Relaxed point defects in Sr2Hf3O8 (C2/m)

Each is one defect in a periodic cell, named by the atoms that it adds and removes. Nearby atoms may have rearranged, and its site needn't be the most stable one. Unless it was free, the lattice is the bulk crystal's, which may come from another functional.

One O vacancy (Hf18O47Sr12), relaxed in r2SCAN:
77
Lattice="3.8475 0 -10.2011 -1.7654 9.7732 20.3978 -1.7654 -9.7732 20.3978" pbc="T T T"
O 3.367 -1.413 -5.679
O 3.367 1.413 -5.679
Hf 1.942 0 -5.112
O 2.29 0 -3.046
O 1.431 -1.408 -0.586
O 1.431 1.408 -0.586
Sr 2.278 -3.225 0.83
Sr 2.278 3.225 0.83
Sr 1.725 0 4.282
Sr 0.385 -3.255 5.906
Sr 0.385 3.255 5.906
O 1.732 -6.52 7.864
O 1.743 0 7.893
O 1.732 6.52 7.864
O 1.724 -3.253 8.126
O 1.724 3.253 8.126
Sr -0.226 0 9.389
Hf 2.078 -3.256 10.199
Hf 2.078 3.256 10.199
O 0.638 -4.653 10.751
O 0.662 -1.833 10.76
O 0.662 1.833 10.76
O 0.638 4.653 10.751
Hf 1.098 -4.945 12.746
Hf 1.098 4.945 12.746
Hf 1.097 -8.023 12.75
Hf 1.13 -1.542 12.753
Hf 1.13 1.542 12.753
Hf 1.097 8.023 12.75
O -0.22 -6.49 12.947
O -0.22 6.49 12.947
O -0.168 0 13.001
O -0.206 -3.235 13.232
O -0.206 3.235 13.232
O 1.567 -4.674 14.747
O 1.596 -1.852 14.75
O 1.596 1.852 14.75
O 1.567 4.674 14.747
Hf 0.157 -3.251 15.307
Hf 0.157 3.251 15.307
O -1.278 -4.661 15.858
O -1.267 -1.837 15.865
O -1.267 1.837 15.865
O -1.278 4.661 15.858
O 0.515 -3.261 17.382
O 0.515 3.261 17.382
O 0.501 -6.511 17.603
O 0.511 0 17.628
O 0.501 6.511 17.603
Hf -0.802 -8.057 17.825
Hf -0.802 8.057 17.825
Hf -0.806 -4.97 17.852
Hf -0.799 -1.543 17.858
Hf -0.799 1.543 17.858
Hf -0.806 4.97 17.852
O -0.35 -4.683 19.847
O -0.35 4.683 19.847
O -0.327 -1.851 19.851
O -0.327 1.851 19.851
Sr 0.546 0 21.204
O -1.414 -3.258 22.478
O -1.414 3.258 22.478
O -1.44 -6.479 22.733
O -1.401 0 22.733
O -1.44 6.479 22.733
Sr -0.077 -3.274 24.689
Sr -0.077 3.274 24.689
Sr -1.383 0 26.296
O -0.041 0 28.49
Sr -1.988 -3.269 29.792
Sr -1.988 3.269 29.792
O -1.081 -1.405 31.155
O -1.081 1.405 31.155
O -1.917 0 33.593
O -3.019 -1.415 36.223
O -3.019 1.415 36.223
Hf -3.523 0 40.769
